Relaxed structures: Cmcm ScGe2(021) on I-42d AgGaS2(101)

3 cells of ScGe2(021) on 3 of AgGaS2(101), with [3-12] along [1-3-1]; the film is strained by +2.7% and +1.7% in the plane and −0.8% along its normal. The learned potential PET-MAD placed the film on the substrate, for up to three pairs of terminations. DFT then relaxed up to 6 Å on each side of the interface, with the rest of the substrate held and the rest of the film rigid, and the same atoms of each slab alone.

The interface (30 Ag, 30 Ga, 48 Ge, 60 S and 24 Sc atoms), relaxed in r2SCAN+rVV10:
192
Lattice="8.6019 5.9002 0 -8.6019 5.9002 0 0 0 51.2" pbc="T T F"
S -1.351 3.413 6.843
S 4.384 3.413 6.843
S 1.516 9.313 6.843
S 1.589 1.16 7.639
S -1.278 7.06 7.639
S 4.456 7.06 7.639
Ga -6.075 5.062 7.854
Ga -0.341 5.062 7.854
Ga 5.394 5.062 7.854
Ga -2.862 2.864 8.409
Ga 2.873 2.864 8.409
Ga 0.006 8.764 8.409
S -4.18 4.713 8.969
S 1.555 4.713 8.969
S -1.312 10.613 8.969
Ag 0.126 0.816 9.678
Ag -2.741 6.716 9.678
Ag 2.994 6.716 9.678
S -1.677 2.475 10.348
S -4.544 8.375 10.348
S 1.191 8.375 10.348
Ag -5.741 4.291 10.941
Ag -0.007 4.291 10.941
Ag 5.728 4.291 10.941
S -7.168 6.229 11.796
S -1.434 6.229 11.796
S 4.301 6.229 11.796
Ga -2.867 2.046 12.232
Ga 2.867 2.046 12.232
Ga 0 7.947 12.232
S -4.084 3.87 12.859
S 1.651 3.87 12.859
S -1.216 9.77 12.859
Ga -2.867 5.693 13.485
Ga 2.867 5.693 13.485
Ga 0 11.593 13.485
S -1.434 1.511 13.922
S -4.301 7.411 13.922
S 1.434 7.411 13.922
Ag 0 3.44 14.738
Ag -2.867 9.34 14.738
Ag 2.867 9.34 14.738
S -7.386 5.263 15.365
S -1.651 5.263 15.365
S 4.084 5.263 15.365
Ag -5.735 7.087 15.991
Ag 0 7.087 15.991
Ag 5.735 7.087 15.991
S -4.301 3.115 16.808
S 1.434 3.115 16.808
S -1.434 9.015 16.808
Ga -2.867 4.833 17.244
Ga 2.867 4.833 17.244
Ga 0 10.733 17.244
S -4.084 6.657 17.871
S 1.651 6.657 17.871
S 7.386 6.657 17.871
Ga 0 2.58 18.497
Ga -2.867 8.48 18.497
Ga 2.867 8.48 18.497
S -1.434 4.298 18.934
S 4.301 4.298 18.934
S 1.434 10.198 18.934
Ag -5.735 6.227 19.75
Ag 0 6.227 19.75
Ag 5.735 6.227 19.75
S 1.216 2.15 20.377
S -1.651 8.05 20.377
S 4.084 8.05 20.377
Ag -2.867 3.973 21.003
Ag 2.867 3.973 21.003
Ag 0 9.873 21.003
S -4.301 5.902 21.819
S 1.434 5.902 21.819
S 7.168 5.902 21.819
Ga 0 1.72 22.256
Ga -2.867 7.62 22.256
Ga 2.867 7.62 22.256
S -1.217 3.543 22.883
S 4.518 3.543 22.883
S 1.651 9.443 22.883
Ga -5.735 5.367 23.509
Ga 0 5.367 23.509
Ga 5.735 5.367 23.509
S 1.434 1.184 23.946
S -1.434 7.085 23.946
S 4.301 7.085 23.946
Ag -2.867 3.113 24.762
Ag 2.867 3.113 24.762
Ag 0 9.014 24.762
S -4.518 4.937 25.389
S 1.216 4.937 25.389
S 6.951 4.937 25.389
Ag -2.792 6.691 26.041
Ag 2.903 6.724 26.015
Ag 0.055 0.839 26.084
S -4.283 8.614 26.797
S 1.48 8.654 26.768
S -1.479 2.725 26.944
Ga 5.757 4.436 27.231
Ga -0.013 4.454 27.243
Ga -5.725 4.487 27.277
S 4.564 6.286 27.86
S -1.238 6.247 27.955
S -7 6.234 28.061
Ga 2.921 2.146 28.51
Ga 0.093 8.042 28.485
Ga -2.949 2.238 28.669
S 1.544 3.942 28.846
S -1.316 9.856 28.821
S -4.331 4.04 29.045
Ag 3.307 5.628 29.894
S 1.408 7.376 30.208
Ag -2.495 5.678 30.255
S -4.279 7.662 30.339
Ag -0.046 11.713 30.262
Ag -0.247 3.714 30.612
Ag 2.026 9.805 30.62
S -2.126 1.832 30.791
Ag 5.459 4.034 30.875
Ge 0.921 1.754 31.8
Ge -0.51 5.851 31.932
Ge -0.598 9.658 31.927
Ge 3.519 5.615 32.384
Ge -5.263 7.665 32.489
Ge -5.011 3.755 32.597
Sc -2.24 3.612 32.843
Sc 6.382 5.901 32.856
Sc 1.309 7.71 32.919
Sc -2.313 7.711 32.981
Sc 1.399 3.997 33.303
Sc -7.189 5.476 33.289
Ge 4.356 7.571 33.843
Ge 4.348 3.776 33.89
Ge -4.189 5.724 33.875
Ge -0.456 1.782 34.01
Ge -0.898 5.707 34.388
Ge -0.761 9.68 34.361
Ge 1.671 1.776 35.243
Ge 1.558 5.831 35.237
Ge 1.628 9.548 35.226
Ge -3.394 3.74 35.635
Ge 5.206 5.747 35.659
Ge -3.467 7.709 35.681
Sc -0.512 3.699 36.296
Sc 8.086 5.749 36.303
Sc -0.583 7.699 36.279
Sc 3.17 3.775 36.548
Sc -5.41 5.695 36.54
Sc 3.186 7.68 36.596
Ge -2.517 1.787 37.271
Ge -2.517 5.72 37.271
Ge -2.517 9.654 37.271
Ge 1.012 1.774 37.663
Ge 1.012 5.708 37.663
Ge 1.012 9.641 37.663
Ge -5.215 3.754 38.572
Ge 3.387 5.721 38.572
Ge -5.215 7.688 38.572
Ge -1.694 3.759 38.962
Ge 6.908 5.726 38.962
Ge -1.694 7.692 38.962
Sc 1.182 3.747 39.635
Sc -7.42 5.714 39.635
Sc 1.182 7.68 39.635
Sc 4.895 3.751 39.93
Sc -3.707 5.718 39.93
Sc 4.895 7.685 39.93
Ge -0.822 1.786 40.565
Ge -0.822 5.72 40.565
Ge -0.822 9.653 40.565
Ge 2.639 5.716 41.049
Ge -5.963 7.683 41.049
Ge 2.639 9.649 41.049
Ge -3.6 3.752 41.953
Ge 5.002 5.719 41.953
Ge -3.6 7.686 41.953
Ge 0.045 3.753 42.422
Ge 0.045 7.686 42.422
Ge 0.045 11.62 42.422
Sc 3.069 3.75 43.056
Sc -5.533 5.717 43.056
Sc 3.068 7.683 43.056
Sc -1.913 1.785 43.268
Sc -1.913 5.718 43.268
Sc -1.913 9.652 43.268
Ge 1.011 1.783 43.729
Ge 1.011 5.717 43.729
Ge 1.011 9.65 43.729
Ge -3.714 3.749 44.384
Ge 4.888 5.716 44.384
Ge -3.714 7.683 44.384

The strained slab of Cmcm ScGe2(021) alone (48 Ge and 24 Sc atoms), relaxed in r2SCAN+rVV10:
72
Lattice="8.6019 5.9002 0 -8.6019 5.9002 0 0 0 25.6" pbc="T T F"
Ge -0.444 1.767 6.577
Ge -0.444 5.701 6.577
Ge -0.444 9.634 6.577
Ge -5.223 3.732 7.247
Ge 3.379 5.699 7.247
Ge -5.224 7.666 7.248
Sc -2.193 3.733 7.58
Sc 6.409 5.7 7.58
Sc -2.193 7.667 7.58
Sc 1.31 3.735 7.888
Sc -7.292 5.702 7.888
Sc 1.31 7.668 7.888
Ge 4.481 3.732 8.429
Ge -4.121 5.699 8.428
Ge 4.481 7.666 8.428
Ge -0.636 1.767 9.005
Ge -0.636 5.7 9.005
Ge -0.636 9.634 9.005
Ge 1.725 1.769 9.883
Ge 1.724 5.703 9.883
Ge 1.725 9.636 9.883
Ge -3.446 3.741 10.311
Ge 5.156 5.707 10.311
Ge -3.446 7.674 10.311
Sc -0.528 3.733 10.991
Sc 8.074 5.7 10.991
Sc -0.528 7.667 10.991
Sc 3.194 3.737 11.268
Sc -5.408 5.704 11.268
Sc 3.194 7.671 11.268
Ge -2.505 1.773 11.959
Ge -2.505 5.707 11.959
Ge -2.505 9.64 11.959
Ge 1.024 1.761 12.35
Ge 1.024 5.694 12.35
Ge 1.024 9.628 12.35
Ge -5.203 3.741 13.26
Ge 3.399 5.707 13.26
Ge -5.203 7.674 13.26
Ge -1.682 3.745 13.649
Ge 6.92 5.712 13.649
Ge -1.682 7.679 13.649
Sc 1.194 3.733 14.322
Sc -7.408 5.7 14.322
Sc 1.194 7.667 14.322
Sc 4.907 3.738 14.617
Sc -3.695 5.704 14.617
Sc 4.907 7.671 14.617
Ge -0.81 1.772 15.252
Ge -0.81 5.706 15.252
Ge -0.81 9.639 15.252
Ge 2.651 5.702 15.736
Ge -5.951 7.669 15.736
Ge 2.651 9.636 15.736
Ge -3.588 3.739 16.64
Ge 5.014 5.705 16.64
Ge -3.588 7.672 16.64
Ge 0.057 3.739 17.109
Ge 0.057 7.673 17.109
Ge 0.057 11.606 17.109
Sc 3.08 3.736 17.743
Sc -5.521 5.703 17.743
Sc 3.081 7.67 17.743
Sc -1.901 1.771 17.955
Sc -1.901 5.705 17.955
Sc -1.901 9.638 17.955
Ge 1.023 1.77 18.416
Ge 1.023 5.703 18.416
Ge 1.023 9.637 18.416
Ge -3.702 3.736 19.071
Ge 4.9 5.702 19.071
Ge -3.702 7.669 19.071

The interface (30 Ag, 30 Ga, 48 Ge, 60 S and 24 Sc atoms), relaxed in r2SCAN+rVV10:
192
Lattice="8.6019 5.9002 0 -8.6019 5.9002 0 0 0 51.2" pbc="T T F"
S -4.865 5.686 6.848
S 0.87 5.686 6.848
S 6.604 5.686 6.848
Ag -3.048 4.28 7.309
Ag 2.686 4.28 7.309
Ag -0.181 10.181 7.309
Ag -0.281 1.109 8.092
Ag -3.148 7.009 8.092
Ag 2.586 7.009 8.092
S -1.318 3.369 8.622
S 4.417 3.369 8.622
S 1.549 9.27 8.622
Ga -5.654 5.209 8.886
Ga 0.08 5.209 8.886
Ga 5.815 5.209 8.886
S -6.923 6.991 9.613
S -1.188 6.991 9.613
S 4.547 6.991 9.613
Ga -2.871 2.936 10.266
Ga 2.863 2.936 10.266
Ga -0.004 8.836 10.266
S -4.309 4.65 10.683
S 1.426 4.65 10.683
S -1.441 10.55 10.683
Ag 0.019 0.664 11.487
Ag -2.848 6.564 11.487
Ag 2.886 6.564 11.487
S -1.651 2.476 12.13
S -4.518 8.376 12.13
S 1.216 8.376 12.13
Ag -5.735 4.3 12.756
Ag 0 4.3 12.756
Ag 5.735 4.3 12.756
S -7.168 6.229 13.573
S -1.434 6.229 13.573
S 4.301 6.229 13.573
Ga -2.867 2.046 14.009
Ga 2.867 2.046 14.009
Ga 0 7.947 14.009
S -4.084 3.87 14.636
S 1.651 3.87 14.636
S -1.216 9.77 14.636
Ga -2.867 5.693 15.262
Ga 2.867 5.693 15.262
Ga 0 11.593 15.262
S -1.434 1.511 15.699
S -4.301 7.411 15.699
S 1.434 7.411 15.699
Ag 0 3.44 16.515
Ag -2.867 9.34 16.515
Ag 2.867 9.34 16.515
S -7.386 5.263 17.142
S -1.651 5.263 17.142
S 4.084 5.263 17.142
Ag -5.735 7.087 17.768
Ag 0 7.087 17.768
Ag 5.735 7.087 17.768
S -4.301 3.115 18.585
S 1.434 3.115 18.585
S -1.434 9.015 18.585
Ga -2.867 4.833 19.021
Ga 2.867 4.833 19.021
Ga 0 10.733 19.021
S -4.084 6.657 19.648
S 1.651 6.657 19.648
S 7.386 6.657 19.648
Ga 0 2.58 20.274
Ga -2.867 8.48 20.274
Ga 2.867 8.48 20.274
S -1.434 4.298 20.711
S 4.301 4.298 20.711
S 1.434 10.198 20.711
Ag -5.735 6.227 21.527
Ag 0 6.227 21.527
Ag 5.735 6.227 21.527
S 1.216 2.15 22.154
S -1.651 8.05 22.154
S 4.084 8.05 22.154
Ag -2.867 3.973 22.78
Ag 2.867 3.973 22.78
Ag 0 9.873 22.78
S -4.301 5.902 23.597
S 1.434 5.902 23.597
S 7.168 5.902 23.597
Ga 0 1.72 24.033
Ga -2.867 7.62 24.033
Ga 2.867 7.62 24.033
S -1.217 3.543 24.66
S 4.518 3.543 24.66
S 1.651 9.443 24.66
Ga -5.735 5.367 25.286
Ga 0 5.367 25.286
Ga 5.735 5.367 25.286
S 1.439 1.19 25.721
S -1.427 7.085 25.713
S 4.222 7.007 25.752
Ag -3.041 3.111 26.363
Ag -0.101 9.082 26.477
Ag 2.82 3.153 26.573
S -4.485 5.01 27.124
S 6.999 5.075 27.16
S 1.146 4.968 27.262
Ag -2.796 6.823 27.804
Ag 0.166 0.946 27.914
Ag 2.921 6.706 27.945
S -1.525 2.76 28.37
S 1.433 8.716 28.461
S -4.237 8.734 28.58
Ga -5.718 4.493 28.976
Ga -0.313 4.574 28.973
Ga 5.729 4.583 28.971
S -6.72 6.416 29.686
S 4.485 6.251 29.835
S -1.307 6.437 29.84
Ga -2.797 2.232 30.186
Ga 0.212 8.109 30.305
S -4.114 4.119 30.523
Ga -4.849 7.763 30.609
S -1.25 9.981 30.634
S 0.366 3.804 31.076
Ge 2.585 4.009 31.679
Ge 2.035 7.788 31.922
Ge -6.606 5.924 32.096
Ge -2.797 9.789 32.51
Ge -2.694 1.96 32.578
Ge -2.896 5.983 32.624
Sc 0.1 5.797 32.819
Sc 0.146 2.028 32.966
Sc 0.133 9.877 32.975
Sc -4.908 3.876 33.075
Sc 3.811 6.003 33.105
Sc -4.825 7.816 33.302
Ge 6.764 5.885 33.839
Ge -1.742 7.896 33.84
Ge -1.829 3.93 33.886
Ge 1.799 3.956 34.142
Ge 1.531 7.825 34.333
Ge -7.341 5.94 34.603
Ge 4.041 3.974 35.202
Ge -4.758 5.831 35.199
Ge 3.952 7.856 35.185
Ge -1.088 1.998 35.71
Ge -1.057 5.883 35.659
Ge -1.055 9.781 35.692
Sc 1.866 2.057 36.295
Sc 1.837 5.874 36.284
Sc 1.84 9.765 36.282
Sc -3.084 3.948 36.539
Sc 5.592 5.913 36.51
Sc -3.043 7.826 36.497
Ge -0.121 3.929 37.249
Ge 8.481 5.896 37.249
Ge -0.121 7.862 37.249
Ge 3.408 3.941 37.64
Ge -5.194 5.908 37.64
Ge 3.408 7.875 37.64
Ge -2.819 1.961 38.55
Ge -2.819 5.895 38.55
Ge -2.819 9.828 38.55
Ge 0.702 1.957 38.94
Ge 0.702 5.89 38.94
Ge 0.702 9.824 38.94
Sc -5.024 3.936 39.613
Sc 3.578 5.902 39.613
Sc -5.024 7.869 39.613
Sc -1.311 3.931 39.908
Sc 7.291 5.898 39.908
Sc -1.311 7.865 39.908
Ge 1.574 3.93 40.542
Ge -7.028 5.896 40.542
Ge 1.574 7.863 40.542
Ge 5.036 3.933 41.026
Ge -3.566 5.9 41.026
Ge 5.036 7.867 41.026
Ge -1.203 1.964 41.931
Ge -1.203 5.897 41.931
Ge -1.203 9.831 41.931
Ge 2.441 1.963 42.4
Ge 2.441 5.896 42.4
Ge 2.441 9.83 42.4
Sc -3.137 3.933 43.034
Sc 5.465 5.899 43.034
Sc -3.137 7.866 43.034
Sc 0.484 3.931 43.246
Sc -8.118 5.897 43.246
Sc 0.484 7.864 43.246
Ge 3.408 3.932 43.707
Ge -5.194 5.899 43.707
Ge 3.408 7.866 43.707
Ge -1.317 1.967 44.362
Ge -1.317 5.9 44.362
Ge -1.317 9.834 44.362
